Computed properties of Na2HgBrCl3 (Amm2)

Na2HgBrCl3 was derived from Na2HgBr4 (Cmmm; itself a constructed crystal) by replacing 75% of the Br by Cl in an ordered pattern.

r2SCAN: meta-GGA DFT (our DFT code), gave the structure
HSE06: hybrid DFT (Quantum ESPRESSO), at the r2SCAN geometry
PBEsol: plane-wave DFT (our DFT code), relaxed for itself
PET-OMAD-S+D3(BJ): machine-learned potential, relaxed for itself

Computing times, on virtual CPUs of a shared Intel Xeon server
Method | k-points | One run
r2SCAN (our DFT code) | 4×4×6 | 78 s on 1 CPU
PBEsol (our DFT code) | 4×4×6 | 49 s on 1 CPU
HSE06 (Quantum ESPRESSO) | 2×2×3 | not given
PET-OMAD-S+D3(BJ) | n/a | under 1 s on 1 CPU
One run is the wall time to compute the 7-atom cell from scratch, at fixed geometry with those k-points, plus any analysis of its bands, orbitals and charges, which differs between methods.

Spin-orbit coupling is left out of the properties listed below, though the crystal holds Hg. The formation energy's elemental references include the Br2 molecule.

The crystal is orthorhombic, Amm2 (No. 38), with a = 3.968 Å, b = 11.680 Å, c = 7.866 Å. Its sites are Na 4d (0, 0.2388, 0.239); Cl 2a (0, 0, 0.273), 4e (1/2, 0.2339, 0.492); Br 2a (0, 0, 0.757); Hg 2b (1/2, 0, 0.509). Na has 1 Br at 3.05 and 5 Cl at 2.80 to 2.81 Å; Hg has 2 Br at 2.78 and 4 Cl at 2.72 to 2.74 Å.

Property | r2SCAN | HSE06 | PBEsol | PET-OMAD-S+D3(BJ)
Band gap (eV) | 2.57 | 3.13 | 2.14 | n/a
Formation energy (eV/atom) | −1.496 | n/a | −1.319 | −1.387
Volume per atom (Å³) | 26.04 | n/a | 25.85 | 24.02
Bulk modulus (GPa) | n/a | n/a | n/a | 21
Harmonic-mean electron mass (m_e) | 0.473 | n/a | 0.429 | n/a
Long-wavelength refractive index | 1.75 | n/a | 1.81 | n/a

In r2SCAN the gap is direct; the valence edge is mainly Br p and Cl p.

At 0 K, r2SCAN finds a vibration that is very soft or unstable. Its r2SCAN energy of mixing from Na2HgBr4 and Na2HgCl4 in the Cmmm structure is −7 meV/atom.